Relaxed structures: P42/mnm RuO2(100) on F-43m GaN(110)

1 cell of RuO2(100) on 1 of GaN(110), with [001] along [1-10]; the film is strained by +2.2% and +0.6% in the plane and −2.4% along its normal. The learned potential PET-MAD placed the film on the substrate, for up to three pairs of terminations. DFT then relaxed up to 6 Å on each side of the interface, with the rest of the substrate held and the rest of the film rigid, and the same atoms of each slab alone.

The interface (12 Ga, 12 N, 12 O and 6 Ru atoms), relaxed in r2SCAN+rVV10:
42
Lattice="3.1795 0 0 0 4.4965 0 0 0 44.8" pbc="T T F"
N 0.003 3.362 6.795
Ga 1.592 2.466 7.023
Ga 0.002 0.015 8.352
N 1.591 1.116 8.392
Ga 1.591 2.258 10.004
N 0.001 3.382 9.977
Ga 0 0 11.57
N 1.59 1.124 11.57
Ga 1.59 2.248 13.16
N 0 3.372 13.16
Ga 0 0 14.75
N 1.59 1.124 14.75
Ga 1.59 2.248 16.339
N 0 3.372 16.339
Ga 0 0 17.929
N 1.59 1.124 17.929
Ga 1.59 2.246 19.521
N 0 3.368 19.508
Ga 3.179 0 21.085
N 1.589 1.123 21.116
Ga 1.589 2.249 22.721
N 3.179 3.365 22.656
Ga 3.179 0.033 24.216
N 1.589 1.094 24.32
O 3.178 3.146 25.454
Ru 1.589 2.158 26.13
O 3.178 1.217 26.87
O 1.589 3.486 27.528
Ru 3.178 4.381 28.31
O 1.589 0.751 29.165
O 3.178 2.985 29.644
Ru 1.588 2.146 30.502
O 3.178 1.325 31.392
O 1.587 3.579 31.773
Ru 3.177 4.375 32.677
O 1.588 0.703 33.553
O 3.178 2.954 33.995
Ru 1.589 2.117 34.871
O 3.178 1.288 35.752
O 1.588 3.495 36.224
Ru 3.177 4.452 37.076
O 1.585 0.506 37.988

The strained slab of P42/mnm RuO2(100) alone (12 O and 6 Ru atoms), relaxed in r2SCAN+rVV10:
18
Lattice="3.1795 0 0 0 4.4965 0 0 0 25.92" pbc="T T F"
O 3.177 2.732 6.555
Ru 1.587 2.209 7.48
O 3.177 1.24 8.33
O 1.588 3.541 8.815
Ru 3.177 4.375 9.68
O 1.588 0.729 10.553
O 3.177 2.975 10.998
Ru 1.587 2.144 11.877
O 3.177 1.321 12.766
O 1.586 3.576 13.147
Ru 3.176 4.372 14.051
O 1.587 0.7 14.927
O 3.177 2.951 15.369
Ru 1.588 2.114 16.245
O 3.177 1.285 17.126
O 1.587 3.491 17.598
Ru 3.176 4.448 18.45
O 1.584 0.502 19.361
